Relaxed point defects in Ca2MoO5 (C2)

Each is one defect in a periodic cell, named by the atoms that it adds and removes. Nearby atoms may have rearranged, and its site needn't be the most stable one. Unless it was free, the lattice is the bulk crystal's, which may come from another functional.

One interstitial Li atom (Ca16LiMo8O40, atomic moments summing to 0.9 μB), loosely relaxed in r2SCAN:
65
Lattice="-10.4136 0 0.0113 3.639 -8.6789 -5.3259 -3.639 -8.6789 5.3259" pbc="T T T"
O -4.921 -8.68 -4.662
Ca 0.63 -8.627 -3.995
Ca -4.663 -6.538 -3.953
Ca -4.541 -10.789 -3.942
O -2.346 -6.624 -3.677
O -2.242 -10.948 -3.626
O -7.474 -8.845 -3.606
O 0.709 -13.385 -1.732
O -4.543 -10.953 -1.681
O 0.668 -8.708 -1.708
O -4.547 -6.58 -1.67
O 0.657 -4.384 -1.73
Ca -7.4 -12.91 -1.382
Ca -2.207 -10.85 -1.362
Ca -7.443 -8.61 -1.356
Ca -2.252 -6.445 -1.401
Ca -7.45 -4.313 -1.373
O -7.096 -15.149 -0.759
O -1.787 -13.046 -0.726
O -6.995 -10.774 -0.693
O -1.768 -8.638 -0.719
O -6.975 -6.458 -0.667
O -1.787 -4.266 -0.706
O -6.976 -2.187 -0.676
O -0.004 -11.097 -0.129
Mo -0.019 -3.942 -0.055
O 0.011 -2.138 -0.135
Mo -0.018 -17.243 0.024
Mo -5.309 -14.912 -0.032
O -5.299 -13.14 -0.045
Mo -0.023 -12.869 -0.014
Mo -5.229 -10.538 -0.005
O -5.199 -8.769 0.011
Mo -0.02 -8.337 -0.022
O -0.047 -6.565 0.033
Mo -5.209 -6.191 0.025
O -5.197 -4.42 0.02
Mo -5.225 -1.88 -0.002
O -5.257 -0.107 -0.009
O -10.408 -15.327 0.053
O -8.677 -4.268 0.648
O -3.55 -15.156 0.663
O -8.654 -13.006 0.658
O -3.469 -10.848 0.678
O -8.675 -8.626 0.665
O -3.441 -6.469 0.701
O -3.461 -2.129 0.661
Ca -3.032 -13.014 1.323
Ca -8.258 -10.826 1.336
Ca -2.988 -8.677 1.312
Ca -2.991 -4.261 1.339
Ca -8.216 -6.436 1.359
O -11.093 -8.859 1.647
O -11.119 -13.165 1.679
O -5.929 -10.963 1.66
O -5.908 -6.589 1.697
O -11.103 -4.255 1.667
O -2.902 -8.471 3.546
O -8.207 -10.921 3.612
O -8.255 -6.638 3.614
Li -2.642 -6.544 3.756
Ca -5.914 -10.764 3.914
Ca -11.037 -8.707 3.95
Ca -5.914 -6.549 3.974
O -5.501 -8.649 4.621

One interstitial Li atom (Ca36LiMo18O90, charge +1), relaxed in r2SCAN:
145
Lattice="10.4136 8.6789 -0.0113 7.2779 -4.3395 -10.6517 -8.3425 2.1697 -10.6348" pbc="T T T"
Ca 1.164 0.006 -19.909
O 8.667 6.391 -19.605
O 6.402 6.411 -17.669
O 1.19 -0.143 -17.64
O 6.454 2.003 -17.642
Ca 3.495 -0.004 -17.334
Ca 3.516 4.34 -17.35
Ca 8.71 6.551 -17.349
O 9.148 4.355 -16.655
O 3.963 6.52 -16.665
O -1.245 0.04 -16.644
O 4.02 2.168 -16.636
O 5.723 -0.156 -15.981
Mo 0.513 0.316 -15.963
O 0.537 2.084 -15.986
Mo 5.773 2.412 -15.962
O 5.774 4.18 -15.961
Mo 10.908 4.597 -15.99
Mo 5.714 6.84 -15.998
O 5.699 8.607 -16.011
O 10.887 6.358 -15.873
O 2.273 0.014 -15.285
O 7.607 2.178 -15.26
O 2.298 4.337 -15.305
O 12.637 4.306 -15.269
O 7.483 6.58 -15.319
Ca 2.713 -2.164 -14.595
Ca 7.851 -0.059 -14.593
Ca -2.478 0.051 -14.593
Ca 2.773 2.176 -14.598
Ca 7.848 4.448 -14.609
Ca 2.742 6.514 -14.611
Li 9.738 2.189 -14.443
O 5.019 -2.298 -14.282
O -0.172 -0.063 -14.277
O 5.121 1.999 -14.275
O 10.174 4.003 -14.299
O -0.141 4.239 -14.278
O 5.058 6.415 -14.304
O 13.173 2.061 -12.354
O 7.98 4.258 -12.359
O 2.767 6.41 -12.354
O 2.749 -2.277 -12.336
O 7.953 -0.166 -12.335
O -2.454 -0.097 -12.332
O 2.78 2.072 -12.348
O -2.443 4.24 -12.331
Ca 5.054 -2.163 -12.016
Ca -0.148 0.022 -12.012
Ca 10.257 -0.01 -11.998
Ca -5.357 2.183 -11.995
Ca 5.08 2.173 -12.006
Ca -0.137 4.358 -12.013
Ca 10.281 4.383 -12.023
Ca 5.07 6.536 -12.033
O 10.718 2.18 -11.371
O 5.537 4.352 -11.355
O 5.516 -0.003 -11.326
O 0.325 2.182 -11.341
O -4.887 4.338 -11.318
O 15.933 4.348 -11.339
O 0.319 6.52 -11.333
O 10.727 6.532 -11.339
O 5.522 8.69 -11.33
O 2.083 -0.1 -10.654
O 7.29 2.039 -10.678
Mo 2.081 2.46 -10.661
Mo 12.48 2.451 -10.667
O 2.085 4.231 -10.665
O 12.479 4.221 -10.662
Mo 7.293 4.635 -10.665
O 7.289 6.404 -10.654
Mo 2.081 6.801 -10.668
O 2.078 8.57 -10.662
Mo 7.278 -4.05 -10.644
O 7.273 -2.282 -10.626
Mo 2.077 -1.869 -10.645
Mo -3.131 0.291 -10.639
Mo 7.277 0.266 -10.649
O -3.128 2.061 -10.638
Mo -3.127 4.626 -10.639
O -3.136 6.395 -10.646
O 3.829 -2.158 -9.963
O -1.375 0.011 -9.962
O 9.039 -0.002 -9.966
O -6.58 2.179 -9.951
O 3.841 2.184 -9.973
O 14.237 2.172 -9.98
O 9.047 4.35 -9.986
O -1.366 4.352 -9.963
O 3.841 6.523 -9.982
Ca 4.291 0.026 -9.278
Ca -0.913 2.187 -9.291
Ca 9.494 2.182 -9.301
Ca 14.705 4.349 -9.3
Ca 4.306 4.359 -9.331
Ca -0.901 6.519 -9.278
Ca 9.504 6.529 -9.293
Ca 4.297 8.699 -9.3
O 6.592 -0.097 -8.955
O 1.393 2.072 -8.971
O 11.792 2.053 -8.982
O 6.606 4.229 -8.977
O 1.402 6.404 -8.975
O 11.8 6.423 -8.968
O 6.593 8.577 -8.957
O -3.808 4.245 -8.944
O 4.307 0.025 -7.004
O -0.919 2.015 -7.025
O 9.547 2.068 -7.034
O 4.332 4.258 -7.048
O 9.513 6.403 -7.027
O 4.313 8.627 -7.014
Ca 6.618 0.038 -6.701
Ca 1.371 2.135 -6.718
Ca 6.659 4.339 -6.719
Ca 1.44 6.515 -6.74
Ca 11.823 6.536 -6.711
Ca 6.633 8.67 -6.698
O 1.885 0.013 -5.986
O -3.354 2.151 -5.992
O 7.104 2.187 -6.006
O 1.882 4.269 -6.003
O 7.073 6.49 -5.998
Mo 3.629 4.592 -5.388
O 3.593 6.388 -5.443
Mo 3.629 0.349 -5.3
Mo -1.587 2.408 -5.328
Mo 8.878 2.451 -5.34
O 8.873 4.223 -5.341
Mo 8.848 6.775 -5.331
O 8.826 8.546 -5.326
O 3.601 2.133 -5.231
O 0.176 2.128 -4.656
O 10.607 6.506 -4.66
O 5.389 0.036 -4.649
O 5.333 4.31 -4.635
Ca 5.891 6.485 -3.95
Ca 0.65 -0.01 -3.939
Ca 5.91 2.171 -3.948
O 2.959 -0.094 -3.625
O 2.861 4.624 -3.604
O 8.171 6.378 -3.638
O 0.684 -0.09 -1.685
Ca 8.198 6.527 -1.373

One interstitial Li atom (Ca16LiMo8O40, charge +1), loosely relaxed in HSE06:
65
Lattice="-10.4136 0 0.0113 3.639 -8.6789 -5.3259 -3.639 -8.6789 5.3259" pbc="T T T"
O -5.066 -8.741 -4.599
Ca -4.558 -6.522 -3.961
Ca -4.465 -10.885 -3.929
Ca 0.577 -8.57 -3.947
Li 2.462 -10.829 -3.795
O -2.241 -6.625 -3.663
O -2.149 -11.017 -3.615
O -7.526 -9.017 -3.636
O 0.658 -13.215 -1.656
O -4.514 -10.929 -1.686
O 0.659 -8.63 -1.67
O -4.562 -6.619 -1.694
O 0.687 -4.4 -1.703
Ca -7.456 -8.624 -1.364
Ca -2.271 -6.543 -1.396
Ca -7.409 -4.325 -1.373
Ca -7.459 -13.029 -1.338
Ca -2.215 -10.825 -1.342
O -6.955 -15.213 -0.682
O -1.741 -13.003 -0.67
O -6.968 -10.83 -0.718
O -6.968 -6.483 -0.665
O -1.735 -4.417 -0.672
O -1.728 -8.666 -0.649
O -6.891 -2.189 -0.626
O 0.033 -10.969 -0.055
Mo -0.014 -4.056 -0.061
O -0.057 -2.288 -0.123
Mo -0.008 -17.112 0
Mo -5.218 -14.871 -0.009
O -5.257 -13.128 -0.023
Mo -10.41 -12.714 0.013
Mo -5.23 -10.529 -0.03
O -5.242 -8.783 -0.031
Mo -10.417 -8.319 0.046
Mo -5.212 -6.236 -0.004
O -5.172 -4.485 0.007
Mo -5.134 -1.926 0.034
O -5.141 -0.185 0.043
O -10.44 -15.38 0.146
O -10.442 -6.562 0.117
O -3.467 -15.128 0.669
O -8.675 -13.017 0.699
O -3.491 -10.825 0.673
O -8.68 -8.661 0.687
O -3.471 -6.553 0.658
O -8.744 -4.358 0.71
O -3.328 -2.173 0.722
Ca -2.974 -12.973 1.337
Ca -8.192 -10.833 1.372
Ca -2.973 -8.682 1.377
Ca -8.157 -6.506 1.397
Ca -3.053 -4.413 1.398
O -5.906 -10.922 1.65
O -11.094 -13.064 1.695
O -11.083 -8.771 1.713
O -5.873 -6.607 1.685
O -11.194 -4.047 1.728
O -8.126 -10.992 3.68
O -2.959 -8.734 3.663
O -8.169 -6.613 3.657
Ca -5.857 -10.845 3.902
Ca -11.051 -8.705 3.989
Ca -5.861 -6.488 3.962
O -5.388 -8.674 4.649

One interstitial Li atom (Ca16LiMo8O40, atomic moments summing to 0.9 μB), loosely relaxed in HSE06:
65
Lattice="-10.4136 0 0.0113 3.639 -8.6789 -5.3259 -3.639 -8.6789 5.3259" pbc="T T T"
O -4.926 -8.682 -4.65
Ca 0.638 -8.636 -4
Ca -4.657 -6.547 -3.957
Ca -4.53 -10.783 -3.939
O -2.343 -6.598 -3.695
O -2.243 -10.93 -3.637
O -7.475 -8.842 -3.626
O 0.713 -13.365 -1.726
O -4.546 -10.939 -1.671
O 0.66 -8.697 -1.7
O -4.553 -6.581 -1.659
O 0.656 -4.392 -1.719
Ca -7.407 -12.911 -1.388
Ca -2.221 -10.854 -1.367
Ca -7.458 -8.621 -1.365
Ca -2.265 -6.468 -1.409
Ca -7.456 -4.322 -1.375
O -7.072 -15.147 -0.761
O -1.761 -13.052 -0.722
O -6.977 -10.78 -0.688
O -1.756 -8.65 -0.713
O -6.962 -6.468 -0.665
O -1.747 -4.285 -0.705
O -6.962 -2.197 -0.67
O 0.003 -11.103 -0.143
Mo -0.016 -3.938 -0.061
O 0.016 -2.171 -0.149
Mo -0.021 -17.211 0.028
Mo -5.305 -14.897 -0.035
O -5.294 -13.148 -0.05
Mo -0.022 -12.845 -0.015
Mo -5.227 -10.532 -0.005
O -5.197 -8.786 0.011
Mo -0.021 -8.34 -0.022
O -0.049 -6.593 0.038
Mo -5.209 -6.189 0.023
O -5.198 -4.442 0.017
Mo -5.227 -1.877 -0.003
O -5.258 -0.129 -0.01
O -10.414 -15.307 0.07
O -8.714 -4.285 0.643
O -3.564 -15.157 0.663
O -8.676 -13.008 0.653
O -3.483 -10.852 0.676
O -8.69 -8.639 0.659
O -3.458 -6.476 0.694
O -3.481 -2.144 0.657
Ca -3.019 -13.017 1.327
Ca -8.243 -10.829 1.341
Ca -2.976 -8.68 1.327
Ca -2.981 -4.272 1.339
Ca -8.204 -6.457 1.365
O -11.087 -8.851 1.639
O -11.117 -13.105 1.672
O -5.923 -10.939 1.653
O -5.904 -6.575 1.686
O -11.099 -4.227 1.651
O -8.211 -10.914 3.624
O -2.903 -8.451 3.563
O -8.253 -6.625 3.627
Li -2.655 -6.533 3.779
Ca -5.931 -10.76 3.915
Ca -11.057 -8.709 3.96
Ca -5.913 -6.56 3.977
O -5.503 -8.653 4.619

One interstitial Li atom (Ca16LiMo8O40, charge -1), loosely relaxed in HSE06:
65
Lattice="-10.4136 0 0.0113 3.639 -8.6789 -5.3259 -3.639 -8.6789 5.3259" pbc="T T T"
Mo 3.622 -8.682 -5.313
O -4.857 -8.68 -4.677
Ca -4.551 -10.773 -3.95
Ca 0.647 -8.614 -4.009
Ca -4.7 -6.584 -3.966
O -2.363 -6.575 -3.698
O -2.249 -10.912 -3.639
O -7.461 -8.818 -3.614
O 0.708 -13.416 -1.745
O -4.537 -10.937 -1.667
O 0.667 -8.703 -1.695
O -4.557 -6.581 -1.66
O 0.65 -4.351 -1.714
Ca -7.432 -12.92 -1.385
Ca -2.191 -10.882 -1.364
Ca -7.457 -8.613 -1.353
Ca -2.267 -6.404 -1.414
Ca -7.465 -4.309 -1.342
O -7.066 -15.143 -0.78
O -1.791 -13.068 -0.711
O -6.983 -10.78 -0.699
O -1.745 -8.639 -0.721
O -6.965 -6.468 -0.661
O -1.831 -4.235 -0.709
O -6.942 -2.182 -0.696
O -5.301 -13.129 -0.053
O -0.001 -11.213 -0.128
Mo -0.015 -3.913 -0.054
O 0.018 -2.083 -0.125
O -10.423 -15.319 0.05
Mo -5.311 -14.881 -0.036
Mo -0.026 -12.976 -0.003
Mo -5.229 -10.536 -0.009
O -5.199 -8.788 0.005
Mo -0.018 -8.312 -0.026
O -0.045 -6.562 0.029
Mo -5.21 -6.19 0.024
O -5.197 -4.442 0.019
Mo -5.219 -1.857 -0.002
O -5.252 -0.108 -0.01
O -3.576 -15.143 0.68
O -8.657 -13.034 0.656
O -3.479 -10.85 0.68
O -8.696 -8.629 0.664
O -3.456 -6.481 0.688
O -8.628 -4.238 0.655
O -3.485 -2.128 0.683
Ca -3.014 -13.017 1.331
Ca -8.266 -10.857 1.336
Ca -2.975 -8.678 1.312
Ca -2.972 -4.266 1.315
Ca -8.206 -6.398 1.371
O -5.929 -10.937 1.644
O -11.088 -8.841 1.627
O -11.116 -13.195 1.694
O -5.902 -6.576 1.686
O -11.094 -4.215 1.652
O -2.909 -8.478 3.546
O -8.193 -10.893 3.625
O -8.24 -6.604 3.63
Li -2.673 -6.579 3.789
Ca -5.897 -10.752 3.92
Ca -11.051 -8.699 3.964
Ca -5.885 -6.577 3.99
O -5.567 -8.652 4.635

One interstitial F atom (Ca16FMo8O40, charge -1), loosely relaxed in r2SCAN:
65
Lattice="-10.4136 0 0.0113 3.639 -8.6789 -5.3259 -3.639 -8.6789 5.3259" pbc="T T T"
O -4.995 -8.654 -4.646
Ca -4.567 -10.832 -3.954
Ca 0.702 -8.772 -3.948
O -2.267 -10.906 -3.652
O -7.418 -8.708 -3.614
O -2.26 -6.556 -3.632
F 1.821 -11.205 -2.664
O 0.574 -13.377 -1.651
O -4.506 -10.892 -1.671
O 0.643 -8.702 -1.713
O -4.513 -6.549 -1.692
O 0.694 -4.479 -1.693
Ca -7.517 -12.837 -1.461
Ca -2.206 -10.833 -1.369
Ca -7.479 -8.777 -1.379
Ca -2.231 -6.458 -1.361
Ca -7.416 -4.364 -1.375
O -6.968 -15.114 -0.683
O -1.828 -13.021 -0.665
O -1.778 -8.653 -0.678
O -6.941 -6.566 -0.675
O -1.745 -4.31 -0.663
O -7.029 -2.161 -0.715
O -6.884 -10.83 -0.566
O -0.03 -11.015 -0.09
Mo -5.278 -1.858 -0.053
Mo -10.4 -17.053 0.02
O -10.434 -15.293 0.044
Mo -5.216 -14.867 -0.013
O -5.133 -13.101 0.022
Mo -0.034 -12.793 -0.023
Mo -0.012 -8.375 -0.018
O 0.022 -6.615 -0.036
Mo -5.196 -6.188 0.015
O -5.284 -4.422 -0.016
Mo -10.38 -4.113 0.027
Mo -5.134 -10.535 0.058
O -5.118 -8.767 0.077
O -10.385 -2.335 0.093
O -3.527 -2.151 0.57
O -3.471 -15.243 0.677
O -8.668 -12.99 0.666
O -3.383 -10.84 0.718
O -8.675 -8.703 0.671
O -3.444 -6.434 0.687
O -8.586 -4.341 0.668
Ca -8.182 -15.138 1.365
Ca -2.995 -13.043 1.378
Ca -8.178 -10.855 1.358
Ca -2.975 -8.608 1.377
Ca -8.186 -6.509 1.36
Ca -2.893 -4.159 1.466
O -11.108 -13.167 1.696
O -5.83 -10.948 1.746
O -11.1 -8.761 1.697
O -5.89 -6.587 1.706
O -10.987 -4.698 1.656
O -8.221 -10.935 3.583
O -2.949 -8.752 3.63
O -8.163 -6.578 3.621
Ca -5.873 -10.854 3.97
Ca -11.074 -8.611 3.951
Ca -5.866 -6.507 3.967
O -5.376 -8.701 4.655
O -8.932 -8.768 5.263

One interstitial F atom (Ca16FMo8O40, charge +1), loosely relaxed in r2SCAN:
65
Lattice="-10.4136 0 0.0113 3.639 -8.6789 -5.3259 -3.639 -8.6789 5.3259" pbc="T T T"
O -5.065 -8.789 -4.594
Ca -4.614 -6.627 -3.964
Ca 0.612 -8.647 -3.93
O -2.279 -10.993 -3.628
O -7.493 -8.701 -3.591
O -2.279 -6.688 -3.636
O 0.681 -13.706 -1.709
O 0.677 -12.255 -1.718
O -4.561 -11.001 -1.672
O -4.597 -6.644 -1.696
O 0.674 -4.395 -1.664
O 0.632 -8.74 -1.629
Ca -7.406 -12.988 -1.383
Ca -2.284 -10.925 -1.392
Ca -2.297 -6.681 -1.386
Ca -7.456 -8.66 -1.331
Ca -7.454 -4.317 -1.264
Ca -2.241 -2.334 -1.326
O -6.967 -15.166 -0.668
O -1.715 -13.068 -0.677
O -1.767 -4.497 -0.685
O -6.999 -2.16 -0.656
O -6.979 -10.85 -0.619
O -1.778 -8.785 -0.619
O -7.012 -6.53 -0.624
Mo -5.209 -14.914 0.027
O -5.21 -13.139 0.045
Mo -5.21 -10.571 0.022
O -5.223 -8.804 0.012
O -0.02 -6.593 0.016
Mo -5.239 -6.261 0.018
Mo -0.026 -4.811 0.013
O -5.248 -4.491 0.037
O -0.012 -2.18 -0.036
Mo -5.232 -1.89 0.017
Mo -0.041 -0.417 0.04
O -5.223 -0.122 0.007
Mo -10.461 -12.904 0.125
Mo -10.456 -9.014 0.093
O -10.477 -10.86 0.207
F -10.543 -14.974 0.363
O -3.447 -15.162 0.733
O -8.697 -13.067 0.66
O -3.439 -10.834 0.682
O -8.698 -8.782 0.743
O -3.466 -6.527 0.651
O -8.702 -4.486 0.728
O -3.476 -2.174 0.692
Ca -3.028 -4.331 1.322
Ca -3.086 -12.968 1.422
Ca -8.124 -10.931 1.436
Ca -3.052 -8.619 1.442
Ca -8.167 -6.662 1.446
Ca -8.218 -2.332 1.386
O -5.848 -10.985 1.731
O -5.867 -6.69 1.727
O -11.139 -4.372 1.691
O -11.144 -12.822 1.776
O -11.145 -8.601 1.759
O -8.19 -11.02 3.665
O -3.022 -8.493 3.721
O -8.124 -6.645 3.693
Ca -11.11 -8.62 4.03
Ca -5.782 -6.626 4.012
O -5.43 -8.785 4.695

One interstitial F atom (Ca16FMo8O40, charge +3), loosely relaxed in r2SCAN:
65
Lattice="-10.4136 0 0.0113 3.639 -8.6789 -5.3259 -3.639 -8.6789 5.3259" pbc="T T T"
O -5.077 -8.835 -4.593
Ca -4.764 -6.596 -4.033
Ca -4.512 -11.019 -3.873
Ca 0.609 -8.697 -3.916
O -2.356 -6.712 -3.679
O -2.192 -11.022 -3.614
O -7.493 -8.788 -3.588
O 0.575 -12.219 -1.879
O 0.477 -13.589 -1.716
O -4.661 -6.649 -1.733
O -4.494 -11.005 -1.642
O 0.633 -8.844 -1.621
O 0.689 -4.331 -1.639
Ca -2.361 -6.622 -1.462
Ca -7.362 -12.971 -1.37
Ca -2.17 -10.865 -1.358
Ca -2.276 -2.326 -1.409
Ca -7.434 -8.669 -1.336
Ca -1.994 -15.278 -1.25
Ca -7.423 -4.339 -1.218
O -6.943 -15.193 -0.734
O -6.95 -10.836 -0.676
O -1.757 -4.464 -0.703
O -1.739 -13.016 -0.599
O -1.763 -8.714 -0.618
O -6.996 -2.192 -0.604
O -7.017 -6.55 -0.549
Mo -5.212 -14.94 0.023
O -5.22 -13.169 0.019
Mo -5.199 -10.553 0.018
O -5.217 -8.788 0.016
O -0.014 -6.565 -0.034
Mo -5.223 -6.278 0.009
Mo -0.029 -4.638 0.022
O -5.227 -4.508 0.012
Mo -5.214 -1.896 -0.003
O -5.229 -0.137 0.007
Mo -10.447 -8.451 0.072
O -10.431 -2.331 0.066
Mo -10.443 -0.536 0.08
F -10.5 -15.116 0.231
Mo -10.514 -12.723 0.244
O -10.515 -10.925 0.34
O -8.714 -13.032 0.554
O -3.441 -6.544 0.596
O -3.453 -2.181 0.623
O -3.453 -10.827 0.715
O -8.709 -8.701 0.735
O -3.487 -15.198 0.808
O -8.72 -4.477 0.773
Ca -3.062 -4.338 1.28
Ca -3.1 -12.98 1.42
Ca -8.202 -10.866 1.371
Ca -3.053 -8.64 1.445
Ca -8.073 -6.61 1.531
O -5.89 -11.009 1.683
O -11.184 -4.422 1.707
O -11.14 -8.63 1.76
O -5.772 -6.663 1.768
O -11.137 -13.045 1.864
O -8.234 -11.01 3.621
O -3.017 -8.703 3.721
O -8.038 -6.693 3.744
Ca -11.097 -8.682 4.027
O -5.388 -8.837 4.703

One interstitial F atom (Ca16FMo8O40, atomic moments summing to 0.9 μB), loosely relaxed in r2SCAN:
65
Lattice="-10.4136 0 0.0113 3.639 -8.6789 -5.3259 -3.639 -8.6789 5.3259" pbc="T T T"
O -5.065 -8.786 -4.592
Ca -4.631 -6.581 -3.979
Ca 0.612 -8.654 -3.921
O -2.277 -11 -3.633
O -7.501 -8.707 -3.583
O -2.283 -6.69 -3.637
O 0.656 -13.733 -1.708
O 0.666 -12.268 -1.735
O -4.536 -10.99 -1.666
O -4.593 -6.635 -1.694
O 0.666 -4.348 -1.664
O 0.617 -8.705 -1.626
Ca -7.446 -12.997 -1.362
Ca -2.246 -10.963 -1.374
Ca -2.283 -6.699 -1.385
Ca -7.471 -8.662 -1.32
Ca -7.459 -4.32 -1.274
Ca -2.244 -2.332 -1.34
O -6.954 -15.186 -0.678
O -1.81 -13.073 -0.675
O -1.78 -4.49 -0.685
O -7.008 -2.162 -0.652
O -6.96 -10.843 -0.647
O -1.813 -8.799 -0.608
O -7.013 -6.526 -0.624
Mo -5.206 -14.916 0.026
O -5.209 -13.144 0.042
Mo -5.207 -10.564 0.019
O -5.217 -8.792 0.011
O -0.019 -6.563 0.006
Mo -5.237 -6.258 0.019
Mo -0.032 -4.787 0.008
O -5.25 -4.485 0.036
O -0.011 -2.176 -0.033
Mo -5.233 -1.9 0.013
Mo -0.041 -0.412 0.048
O -5.225 -0.132 0.006
Mo -10.463 -12.922 0.137
Mo -10.456 -9.021 0.098
O -10.486 -10.845 0.216
F -10.53 -15.036 0.36
O -3.466 -6.52 0.65
O -3.454 -15.183 0.744
O -8.602 -13.069 0.658
O -3.45 -10.823 0.704
O -8.661 -8.798 0.734
O -8.697 -4.482 0.725
O -3.473 -2.173 0.683
Ca -3.028 -4.332 1.345
Ca -3.05 -12.976 1.387
Ca -8.148 -10.969 1.409
Ca -3.037 -8.618 1.436
Ca -8.179 -6.677 1.448
Ca -8.219 -2.331 1.401
O -5.864 -10.976 1.723
O -5.871 -6.685 1.723
O -11.137 -4.337 1.687
O -11.136 -12.853 1.795
O -11.128 -8.551 1.759
O -8.195 -11.026 3.663
O -3.017 -8.495 3.724
O -8.112 -6.647 3.695
Ca -11.112 -8.63 4.024
Ca -5.758 -6.585 4.024
O -5.426 -8.786 4.699

One interstitial F atom (Ca16FMo8O40, charge +2, atomic moments summing to 0.8 μB), loosely relaxed in r2SCAN:
65
Lattice="-10.4136 0 0.0113 3.639 -8.6789 -5.3259 -3.639 -8.6789 5.3259" pbc="T T T"
O -5.077 -8.824 -4.592
Ca -4.722 -6.61 -4.039
Ca -4.509 -10.985 -3.884
Ca 0.625 -8.697 -3.922
O -2.355 -6.749 -3.665
O -2.22 -10.985 -3.6
O -7.486 -8.781 -3.59
O 0.627 -12.231 -1.934
O 0.521 -13.559 -1.771
O -4.662 -6.65 -1.724
O -4.536 -11.039 -1.639
O 0.64 -8.836 -1.62
O 0.713 -4.353 -1.642
Ca -2.379 -6.634 -1.457
Ca -7.222 -12.969 -1.368
Ca -2.296 -2.3 -1.392
Ca -2.229 -10.855 -1.344
Ca -7.432 -8.666 -1.339
Ca -2.073 -15.307 -1.225
Ca -7.405 -4.334 -1.194
O -6.959 -15.178 -0.726
O -6.972 -10.827 -0.651
O -1.737 -4.46 -0.73
O -1.707 -13.018 -0.633
O -1.766 -8.713 -0.619
O -7.027 -6.546 -0.557
O -7.004 -2.183 -0.611
Mo -5.211 -14.984 0.042
O -5.215 -13.2 0.049
Mo -5.203 -10.566 0.031
O -5.21 -8.795 0.019
O -0.013 -6.566 -0.018
Mo -5.232 -6.299 0.026
Mo -0.017 -4.644 0.018
O -5.237 -4.521 0.038
O -0.018 -2.317 0.025
Mo -5.229 -1.893 0.013
O -5.224 -0.129 0.01
Mo -10.448 -8.461 0.071
Mo -10.446 -0.519 0.065
F -10.507 -15.069 0.227
Mo -10.525 -12.722 0.271
O -10.518 -10.927 0.307
O -8.719 -13.026 0.519
O -3.437 -6.543 0.604
O -3.462 -2.188 0.637
O -3.451 -10.83 0.716
O -8.712 -8.708 0.742
O -3.464 -15.195 0.803
O -8.718 -4.463 0.782
Ca -3.043 -4.344 1.198
Ca -3.132 -12.991 1.424
Ca -8.187 -10.864 1.381
Ca -3.056 -8.639 1.45
Ca -8.069 -6.622 1.526
O -5.892 -11.015 1.696
O -11.178 -4.413 1.702
O -11.143 -8.652 1.759
O -5.789 -6.691 1.772
O -11.152 -13.016 1.881
O -8.237 -11.011 3.633
O -3.012 -8.666 3.718
O -8.068 -6.705 3.738
Ca -11.109 -8.666 4.036
O -5.401 -8.832 4.708

One interstitial F atom (Ca16FMo8O40, charge +2, atomic moments summing to 0.8 μB), loosely relaxed in HSE06:
65
Lattice="-10.4136 0 0.0113 3.639 -8.6789 -5.3259 -3.639 -8.6789 5.3259" pbc="T T T"
O -5.088 -8.828 -4.598
Ca -4.724 -6.615 -4.034
Ca -4.499 -10.977 -3.878
Ca 0.635 -8.704 -3.921
O -2.358 -6.733 -3.678
O -2.218 -10.957 -3.613
O -7.485 -8.783 -3.603
O 0.62 -12.238 -1.939
O 0.524 -13.561 -1.795
O -4.666 -6.643 -1.712
O -4.532 -11.03 -1.627
O 0.637 -8.809 -1.604
O 0.712 -4.333 -1.623
Ca -2.395 -6.638 -1.468
Ca -7.242 -12.978 -1.37
Ca -7.436 -8.675 -1.351
Ca -2.305 -2.291 -1.398
Ca -2.226 -10.862 -1.344
Ca -2.072 -15.306 -1.222
Ca -7.407 -4.34 -1.191
O -6.945 -15.188 -0.727
O -1.722 -4.461 -0.731
O -1.698 -13.02 -0.614
O -6.956 -10.836 -0.649
O -1.742 -8.715 -0.615
O -6.989 -2.192 -0.606
O -7.012 -6.557 -0.546
Mo -5.214 -14.975 0.04
Mo -5.201 -10.561 0.027
O -5.204 -8.813 0.01
O -0.008 -6.552 -0.022
Mo -5.23 -6.3 0.027
Mo -0.015 -4.643 0.017
O -5.24 -4.545 0.043
O -0.018 -2.308 0.023
Mo -5.227 -1.888 0.008
O -5.224 -0.146 -0.004
O -5.22 -13.214 0.055
Mo -10.447 -8.421 0.068
Mo -10.449 -0.531 0.065
F -10.513 -15.063 0.238
Mo -10.535 -12.732 0.292
O -10.521 -10.969 0.32
O -8.74 -13.03 0.528
O -3.448 -6.553 0.592
O -3.478 -2.194 0.625
O -3.465 -10.836 0.714
O -8.734 -8.707 0.736
O -3.486 -15.203 0.808
O -8.727 -4.465 0.778
Ca -3.033 -4.345 1.196
Ca -3.138 -12.995 1.436
Ca -8.179 -10.864 1.381
Ca -3.048 -8.644 1.457
Ca -8.051 -6.626 1.539
O -5.888 -10.988 1.686
O -11.136 -8.623 1.74
O -11.164 -4.387 1.681
O -5.782 -6.689 1.76
O -11.154 -13.019 1.888
O -8.24 -11.009 3.64
O -3.014 -8.679 3.73
O -8.067 -6.688 3.75
Ca -11.118 -8.673 4.027
O -5.39 -8.832 4.709
